Relaxed surfaces of Cu2HgGeTe4 (P21/m)

Miller indices refer to the conventional cell with roughly a = 7.4 Å, b = 8.7 Å, c = 7.0 Å, beta = 91.1°. A slab's termination, or an adsorbate's site, needn't be the most stable one. Unless it was free, the lattice is the bulk crystal's, which may come from another functional.

A (110) slab (8 Cu, 4 Ge, 4 Hg and 16 Te atoms), relaxed in r2SCAN+rVV10:
32
Lattice="6.9815 0 0 -0.1663 11.4081 0 0 0 25.3414" pbc="T T F"
Hg 3.428 6.991 7.738
Te 1.159 8.445 7.697
Te 5.345 5.119 7.906
Cu 0.472 6.271 8.775
Te 1.679 0.922 8.941
Cu 6.324 0.162 9.23
Te 4.857 9.472 9.184
Ge 2.287 9.957 9.593
Ge 4.268 4.476 10.234
Te 1.617 4.692 10.367
Te 5.186 2.056 10.569
Cu 0.746 2.344 10.911
Cu 5.818 8.523 11.317
Te 1.266 9.143 11.888
Te 5.195 6.161 12.063
Hg 2.455 6.68 12.436
Hg 4.028 1.004 12.906
Te 1.288 1.523 13.278
Te 5.05 9.948 13.453
Cu 0.498 10.568 14.024
Cu 5.737 5.339 14.431
Te 1.296 5.627 14.773
Te 4.865 2.991 14.974
Ge 2.214 3.207 15.108
Ge 4.029 9.135 15.748
Cu 0.159 7.522 16.111
Te 1.459 9.619 16.157
Te 4.804 6.761 16.401
Cu 6.01 1.413 16.567
Te 1.138 2.565 17.435
Hg 3.055 0.693 17.603
Te 5.157 10.647 17.644

A (001) slab (8 Cu, 4 Ge, 4 Hg and 16 Te atoms), relaxed in r2SCAN+rVV10:
32
Lattice="7.3809 0 0 0 8.7003 0 0 0 26.5121" pbc="T T F"
Te 2.713 6.525 7.643
Te 6.355 4.483 7.719
Te 6.355 8.568 7.719
Te 2.386 2.175 8.165
Cu 1.367 4.547 8.469
Cu 1.367 8.503 8.469
Ge 5.123 6.525 8.755
Hg 5.303 2.175 8.923
Hg 1.829 6.525 10.438
Ge 2.118 2.175 10.743
Te 4.676 6.525 11.364
Te 0.768 0.118 11.691
Te 4.584 2.175 11.673
Te 0.768 4.232 11.691
Cu 5.588 4.396 12.345
Cu 5.588 8.654 12.345
Cu 1.478 0.046 14.167
Cu 1.478 4.304 14.167
Te 6.298 4.468 14.821
Te 2.482 6.525 14.839
Te 6.298 8.583 14.821
Te 2.39 2.175 15.148
Ge 4.948 6.525 15.769
Hg 5.237 2.175 16.074
Hg 1.763 6.525 17.589
Ge 1.944 2.175 17.757
Cu 5.7 0.197 18.043
Cu 5.7 4.153 18.043
Te 4.68 6.525 18.347
Te 0.711 0.133 18.793
Te 0.711 4.217 18.793
Te 4.353 2.175 18.869

A (100) slab (8 Cu, 4 Ge, 4 Hg and 16 Te atoms), relaxed in r2SCAN+rVV10:
32
Lattice="6.9815 0 0 0 8.7003 0 0 0 27.276" pbc="T T F"
Te 5.326 4.497 7.087
Te 5.326 8.554 7.087
Hg 4.236 2.175 8.224
Cu 0.472 4.389 8.408
Ge 4.391 6.525 8.445
Cu 0.472 8.661 8.408
Te 1.745 6.525 8.772
Te 1.472 2.175 9.025
Te 5.354 6.525 10.918
Te 5.077 2.175 11.077
Ge 2.472 2.175 11.492
Hg 2.6 6.525 11.585
Cu 6.041 0.031 11.957
Cu 6.041 4.319 11.957
Te 1.48 0.112 12.783
Te 1.48 4.238 12.783
Te 5.169 4.462 14.493
Te 5.169 8.588 14.493
Cu 0.608 4.381 15.319
Cu 0.608 8.67 15.319
Hg 4.049 2.175 15.691
Ge 4.177 6.525 15.784
Te 1.572 6.525 16.199
Te 1.295 2.175 16.358
Te 5.177 6.525 18.252
Te 4.904 2.175 18.504
Ge 2.258 2.175 18.831
Cu 6.177 0.039 18.868
Cu 6.177 4.311 18.868
Hg 2.413 6.525 19.052
Te 1.323 0.146 20.189
Te 1.323 4.204 20.189

A (011) slab (8 Cu, 4 Ge, 4 Hg and 16 Te atoms), relaxed in r2SCAN+rVV10 with the first 12 atoms held:
32
Lattice="7.3809 0 0 0.1573 11.154 0 0 0 25.0641" pbc="T T F"
Cu 1.64 6.275 10.494
Te 6.473 5.693 10.993
Te 0.907 11.098 11.208
Hg 1.865 2.478 11.705
Cu 5.741 10.737 11.885
Te 4.683 1.848 12.49
Te 2.54 7.357 12.574
Cu 1.64 9.622 13.179
Hg 5.359 6.727 13.359
Te 6.473 9.261 13.856
Te 0.75 3.512 14.071
Cu 5.584 2.93 14.57
Te 2.121 0.45 7.216
Hg 4.71 0.786 8.112
Te 6.451 2.834 8.369
Te 1.096 7.688 8.432
Cu 1.353 2.029 9.106
Ge 2.147 9.897 9.192
Te 2.726 4.17 9.51
Cu 6.199 7.686 9.487
Te 4.738 9.646 9.806
Ge 5.083 3.542 10.484
Ge 2.141 5.663 14.58
Te 2.643 10.713 15.258
Cu 1.024 1.519 15.577
Te 4.498 5.035 15.554
Ge 5.234 10.462 15.872
Cu 5.87 7.176 15.958
Te 6.127 1.517 16.632
Te 0.772 6.371 16.695
Hg 2.513 8.419 16.952
Te 5.103 8.755 17.848

A (121) slab (16 Cu, 8 Ge, 8 Hg and 32 Te atoms), relaxed in r2SCAN+rVV10:
64
Lattice="10.2734 0 0 -0.5583 13.2771 0 0 0 26.8968" pbc="T T F"
Te 1.771 8.43 7.78
Te 4.27 5.319 8.076
Te 7.54 2.134 8.183
Cu 0.036 10.181 8.186
Te 9.349 12.493 8.219
Hg 6.492 6.783 8.307
Te 3.384 1.399 8.546
Cu 5.296 3.122 8.587
Te 0.484 4.765 8.763
Hg 3.689 9.983 8.794
Te 5.861 11.632 8.809
Ge 1.594 12.221 8.828
Te 8.553 8.403 9.038
Cu 5.727 0.782 9.481
Cu 0.601 7.124 9.657
Ge 8.87 3.447 9.963
Hg 2.04 2.94 10.482
Cu 4.85 5.98 10.526
Ge 6.876 9.852 10.504
Cu -0.309 12.583 10.701
Te 7.236 4.977 11.341
Te 4.801 8.424 11.343
Te 10.008 1.696 11.596
Te 1.942 11.594 11.603
Te 5.982 1.013 12.039
Te 0.986 7.699 12.108
Te 3.666 4.424 12.221
Te 8.528 10.966 12.207
Cu 5.98 3.358 12.892
Hg 8.838 6.545 12.994
Cu 0.532 9.996 13.107
Ge 3.355 13.154 13.191
Ge 2.061 5.863 13.706
Cu 4.884 9.021 13.79
Hg 6.851 12.472 13.903
Cu -0.006 2.382 14.005
Te 2.308 1.316 14.676
Te 7.161 8.05 14.69
Te 4.43 11.318 14.789
Te -0.008 4.727 14.858
Te 6.239 4.043 15.301
Te 3.473 7.422 15.293
Te 9.012 0.763 15.555
Te 0.615 10.593 15.554
Cu 5.725 6.434 16.196
Hg 3.934 2.8 16.415
Ge 8.813 9.165 16.393
Cu 0.565 13.037 16.371
Ge 7.377 2.292 16.934
Cu 4.815 11.893 17.239
Cu 0.247 4.958 17.416
Te 7.136 10.614 17.859
Te 5.49 0.975 18.133
Ge 3.822 6.796 18.069
Te 9.829 7.385 18.088
Hg 1.727 9.034 18.103
Cu 0.679 2.618 18.31
Te 2.591 4.341 18.351
Hg 9.197 12.234 18.59
Te 8.707 3.606 18.714
Te 6.34 6.524 18.678
Cu 5.38 8.836 18.71
Te 1.704 0.421 18.82
Te 3.645 10.587 19.117

A (021) slab (20 Cu, 10 Ge, 10 Hg and 40 Te atoms), relaxed in r2SCAN+rVV10:
80
Lattice="7.3809 0 0 0.3147 16.4488 0 0 0 31.1333" pbc="T T F"
Te 1.313 13.789 6.864
Te 2.302 9.922 7.126
Te 1.243 5.947 7.206
Te 2.622 2.204 7.254
Ge 5.1 1.233 7.593
Hg 2.043 16.157 7.873
Hg 4.724 10.42 8.227
Cu 6.494 5.437 8.446
Cu 6.737 13.909 8.418
Cu 2.234 12.07 8.493
Ge 2.371 7.743 8.65
Cu 1.37 3.894 8.737
Te 4.999 7.419 8.922
Te 6.345 3.038 9.149
Te 4.972 15.506 9.125
Te 6.82 11.592 9.448
Te 2.959 12.714 10.841
Te 0.863 0.014 10.89
Te 1.049 8.094 10.906
Te 2.501 4.16 10.998
Cu 5.825 7.686 11.295
Cu 6.056 15.887 11.368
Ge 5.368 11.856 11.604
Hg 5.317 3.422 11.746
Hg 2.106 10.362 12.142
Ge 2.055 1.888 12.254
Cu 1.797 14.441 12.329
Cu 1.636 6.064 12.372
Te 6.442 5.707 12.848
Te 4.907 9.529 12.783
Te 6.66 13.798 12.782
Te 4.497 1.032 12.94
Te 0.751 2.19 14.525
Te 2.728 6.791 14.552
Te 0.903 10.622 14.702
Te 2.709 14.737 14.666
Cu 5.578 1.746 15.133
Cu 5.757 9.858 15.12
Ge 5.165 5.911 15.151
Hg 5.534 13.982 15.362
Hg 1.847 4.425 15.771
Cu 1.488 0.213 16.001
Cu 1.624 8.549 16.013
Ge 2.216 12.496 15.982
Te 6.478 7.785 16.431
Te 4.672 3.67 16.468
Te 4.653 11.616 16.581
Te 6.63 16.217 16.608
Te 2.569 0.927 18.193
Te 0.939 12.701 18.286
Te 0.721 4.609 18.351
Te 2.474 8.879 18.35
Cu 5.584 3.967 18.804
Cu 5.745 12.343 18.761
Ge 5.011 0.071 18.879
Hg 5.275 8.045 18.992
Hg 2.064 14.985 19.387
Ge 2.013 6.552 19.529
Cu 1.325 2.521 19.766
Cu 1.555 10.722 19.838
Te 4.88 14.247 20.135
Te 6.203 1.944 20.243
Te 6.332 10.313 20.227
Te 4.422 5.694 20.293
Te 0.56 6.816 21.685
Te 2.409 2.901 22.008
Te 1.036 15.369 21.984
Te 2.382 10.989 22.211
Cu 6.011 14.514 22.397
Ge 5.01 10.665 22.484
Cu 5.147 6.338 22.64
Cu 0.644 4.498 22.715
Cu 0.886 12.97 22.687
Hg 2.656 7.987 22.906
Hg 5.338 2.25 23.261
Ge 1.966 0.726 23.54
Te 6.138 12.46 23.927
Te 4.759 16.203 23.879
Te 5.079 8.485 24.007
Te 6.068 4.619 24.27

A (010) slab (8 Cu, 4 Ge, 4 Hg and 16 Te atoms), relaxed in r2SCAN+rVV10 with the first 16 atoms held:
32
Lattice="6.9815 0 0 -0.1663 7.379 0 0 0 29.5978" pbc="T T F"
Ge 4.351 2.159 11.48
Te 1.741 2.58 11.48
Te 5.378 4.617 11.48
Hg 2.684 5.42 11.48
Te 5.354 0.871 13.543
Cu 0.817 1.659 13.625
Cu 5.999 5.72 13.685
Te 1.461 6.508 13.767
Hg 4.131 1.959 15.83
Te 1.437 2.762 15.83
Te 5.074 4.799 15.83
Ge 2.464 5.22 15.83
Te 1.461 6.508 17.893
Cu 0.817 1.659 18.035
Cu 5.999 5.72 17.976
Te 5.354 0.871 18.118
Ge 2.282 5.223 6.941
Te 1.294 2.666 7.026
Te 4.973 4.884 7.021
Hg 3.904 2.378 7.75
Cu 5.956 5.628 9.212
Te 1.419 6.412 9.189
Cu 0.91 1.585 9.305
Te 5.399 0.854 9.462
Ge 4.333 2.134 20.194
Te 1.718 2.6 20.193
Te 5.263 4.651 20.154
Hg 2.581 5.574 20.315
Cu 0.743 0.944 21.758
Cu 6.348 6.208 21.804
Te 5.24 0.999 22.316
Te 1.714 6.326 22.767

A (031) slab (16 Cu, 8 Ge, 8 Hg and 32 Te atoms), relaxed in r2SCAN+rVV10 with the first 25 atoms held:
64
Lattice="7.3809 0 0 0.472 22.6748 0 0 0 25.4648" pbc="T T F"
Cu 1.797 9.007 10.676
Te 6.631 8.256 10.834
Te 1.222 19.34 10.94
Ge 2.375 13.002 11.34
Cu 6.056 18.698 11.36
Te 2.729 1.119 11.566
Te 4.809 12.003 11.755
Ge 5.163 0.12 11.981
Cu 1.955 17.099 11.96
Te 6.788 16.457 12.381
Te 0.907 4.866 12.486
Cu 5.741 4.115 12.644
Hg 2.337 21.324 12.592
Te 2.698 8.957 13.02
Te 5.155 20.394 12.979
Cu 1.64 2.561 13.355
Hg 5.516 8.028 13.406
Te 6.473 1.811 13.513
Te 1.065 12.894 13.618
Ge 2.218 6.556 14.018
Cu 5.898 12.253 14.038
Te 3.044 17.349 14.244
Te 4.652 5.557 14.433
Cu 1.797 10.653 14.638
Ge 5.478 16.35 14.659
Te 1.34 17.66 7.039
Te 2.566 21.708 7.447
Te 1.392 3.026 7.779
Te 6.356 14.468 7.942
Cu 6.446 16.991 8.006
Hg 5.077 21.724 8.478
Cu 1.103 15.641 8.569
Ge 2.472 19.313 8.63
Te 2.774 7.391 8.949
Te 5.075 18.816 9.003
Cu 1.911 0.939 9.143
Cu 6.805 2.715 9.263
Te 1.365 11.325 9.609
Te 6.636 0.243 9.82
Hg 1.679 4.836 9.781
Ge 4.931 6.527 9.92
Te 4.893 3.986 10.273
Te 2.825 15.391 10.322
Cu 6.471 10.732 10.403
Hg 5.835 14.462 10.612
Hg 2.703 14.642 14.834
Te 6.609 10.005 15.071
Te 1.295 21.321 15.153
Cu 6.277 20.247 15.275
Cu 1.277 18.828 15.361
Te 2.548 2.569 15.692
Te 5.242 13.977 15.796
Te 0.806 6.449 16.199
Hg 5.618 1.784 16.277
Te 6.558 17.946 16.388
Cu 0.749 3.956 16.73
Cu 5.6 5.78 16.789
Ge 2.207 0.172 16.913
Te 5.162 21.9 16.907
Te 2.79 10.742 16.982
Hg 2.742 7.986 17.421
Ge 5.399 10.164 17.451
Te 6.121 3.698 18.152
Te 5.238 7.611 18.492
